Relaxed surfaces of ZnZrN2 (P3m1)

Miller indices refer to the conventional cell with roughly a = 3.3 Å, c = 5.3 Å. A slab's termination, or an adsorbate's site, needn't be the most stable one. Unless it was free, the lattice is the bulk crystal's, which may come from another functional.

A (11-20) slab (14 N, 7 Zn and 7 Zr atoms), relaxed in r2SCAN+D3(BJ):
28
Lattice="5.2541 0 0 0 5.6604 0 0 0 24.8041" pbc="T T F"
N 3.301 2.623 7.417
Zn 4.858 3.584 7.351
N 0.969 4.802 7.609
Zr 2.201 0.892 7.669
Zr 2.33 3.666 8.994
N 3.339 5.592 9.051
Zn 0.007 0.017 9.25
N 1.111 1.8 9.175
N 3.397 2.777 10.737
Zr 2.468 0.886 10.793
Zn 0.064 2.816 10.8
N 1.053 4.653 10.787
N 1.102 1.814 12.402
Zr 2.441 3.706 12.402
Zn 0.107 5.586 12.402
N 3.436 5.588 12.402
Zr 2.468 0.886 14.011
Zn 0.064 2.816 14.004
N 1.053 4.653 14.017
N 3.397 2.777 14.067
Zn 0.007 0.017 15.554
N 1.111 1.8 15.63
Zr 2.33 3.666 15.81
N 3.339 5.592 15.753
Zr 2.201 0.892 17.135
N 0.969 4.802 17.195
N 3.301 2.623 17.387
Zn 4.858 3.584 17.453

A (11-20) slab (22 N, 11 Zn and 11 Zr atoms), relaxed in r2SCAN+D3(BJ) with the first 12 atoms held:
44
Lattice="5.2541 0 0 0 5.6604 0 0 0 31.3402" pbc="T T F"
Zr 2.352 0.943 14.036
Zn 0 2.83 14.036
N 3.328 2.83 14.036
N 0.993 4.717 14.036
Zn 0 0 15.67
N 3.328 0 15.67
N 0.993 1.887 15.67
Zr 2.352 3.774 15.67
Zr 2.352 0.943 17.304
Zn 0 2.83 17.304
N 3.328 2.83 17.304
N 0.993 4.717 17.304
N 3.195 2.675 7.412
Zn 4.757 3.629 7.358
N 0.862 4.854 7.616
Zr 2.095 0.943 7.67
Zr 2.225 3.719 8.982
N 3.233 5.645 9.053
N 1.003 1.859 9.165
Zn 5.155 0.074 9.258
N 3.297 2.834 10.723
Zr 2.356 0.943 10.799
Zn 5.217 2.867 10.812
N 0.949 4.713 10.803
N 0.998 1.88 12.389
Zr 2.351 3.769 12.364
Zn 0.002 5.646 12.435
N 3.331 5.655 12.4
Zn 0.002 5.646 18.905
N 3.331 5.655 18.941
N 0.998 1.88 18.951
Zr 2.351 3.769 18.976
Zr 2.356 0.943 20.541
Zn 5.217 2.867 20.528
N 0.949 4.713 20.537
N 3.297 2.834 20.617
Zn 5.155 0.074 22.082
N 1.003 1.859 22.175
N 3.233 5.645 22.287
Zr 2.225 3.719 22.359
Zr 2.095 0.943 23.67
N 0.862 4.854 23.724
N 3.195 2.675 23.928
Zn 4.757 3.629 23.982
